Relaxed point defects in Ta3Ru5B2 (P4/mbm)

Each is one defect in a periodic cell, named by the atoms that it adds and removes. Nearby atoms may have rearranged, and its site needn't be the most stable one. Unless it was free, the lattice is the bulk crystal's, which may come from another functional.

One interstitial S atom (B16Ru40STa24), relaxed in r2SCAN with the lattice free:
81
Lattice="9.513 -0.0419 5.9986 -0.042 9.4123 5.9986 0.0419 -9.4123 5.9986" pbc="T T T"
Ta 0.001 -0.028 2.977
B 1.073 3.57 2.998
Ta 2.926 1.498 3.215
Ru 4.095 -2.7 4.493
Ru 2.095 -0.716 4.489
Ru 4.773 -0.035 4.49
Ru 0.659 2.039 4.493
Ru 2.63 4.033 4.484
Ta 1.656 -3.031 5.931
B 1.115 -5.842 5.973
Ta 6.439 -1.723 5.98
B 3.632 -1.184 5.985
Ta 0.031 -0.037 5.982
B 5.928 1.095 5.985
B 1.141 3.563 5.988
Ta 1.661 6.35 6.038
Ta -0.041 9.385 5.994
Ta 3.092 1.635 6.079
Ru 0.676 -7.344 7.485
S 3.862 -6.695 7.485
Ru 2.456 -5.044 7.485
Ru 6.865 -4.054 7.485
Ru 4.114 -2.679 7.485
Ru 8.86 -2.106 7.485
Ru 2.104 -0.708 7.485
Ru 4.776 -0.042 7.485
Ru 7.437 0.598 7.485
Ru 0.684 2.036 7.485
Ru 5.424 2.609 7.485
Ru 2.66 4.025 7.485
Ru -0.021 4.692 7.485
Ru 4.051 6.744 7.485
Ru 2.069 8.741 7.485
Ta 3.092 1.635 8.89
Ta 7.812 2.996 8.918
Ta 1.661 6.35 8.931
Ta 4.779 -4.766 8.967
B 8.365 -3.621 8.982
Ta 1.656 -3.031 9.038
Ta 6.439 -1.723 8.99
B 3.632 -1.184 8.984
Ta 0.031 -0.037 8.987
B 5.928 1.095 8.984
B 1.141 3.563 8.981
Ta 4.731 4.653 9.003
B 8.293 5.796 8.992
B 3.609 8.243 8.975
Ru 7.508 -8.821 10.504
Ru 5.54 -6.808 10.48
Ru 9.531 -4.742 10.483
Ru 6.844 -4.076 10.474
Ru 4.095 -2.7 10.477
Ru 8.849 -2.107 10.475
Ru 2.095 -0.716 10.48
Ru 4.773 -0.035 10.48
Ru 7.466 0.591 10.464
Ru 0.659 2.039 10.476
Ru 5.498 2.605 10.488
Ru 2.63 4.033 10.485
Ru 9.489 4.67 10.485
Ru 6.802 5.336 10.494
Ru 8.807 7.306 10.493
Ta 2.926 1.498 11.754
Ta 7.936 2.983 11.902
Ta 7.854 -6.416 12.05
Ta 4.773 -4.759 11.965
B 8.335 -3.616 11.976
Ta 6.452 -1.699 11.998
B 3.651 -1.169 11.993
B 6.02 1.047 11.962
Ta 4.737 4.646 12.001
B 8.323 5.792 11.986
Ru 9.412 -4.746 13.483
Ru 6.801 -4.045 13.483
Ru 8.866 -2.12 13.483
Ru 4.826 0.005 13.483
Ru 7.551 0.515 13.483
Ru 5.948 2.588 13.483
Ta 6.452 -1.699 14.968
B 6.02 1.047 15.005
Ta 7.936 2.983 15.064
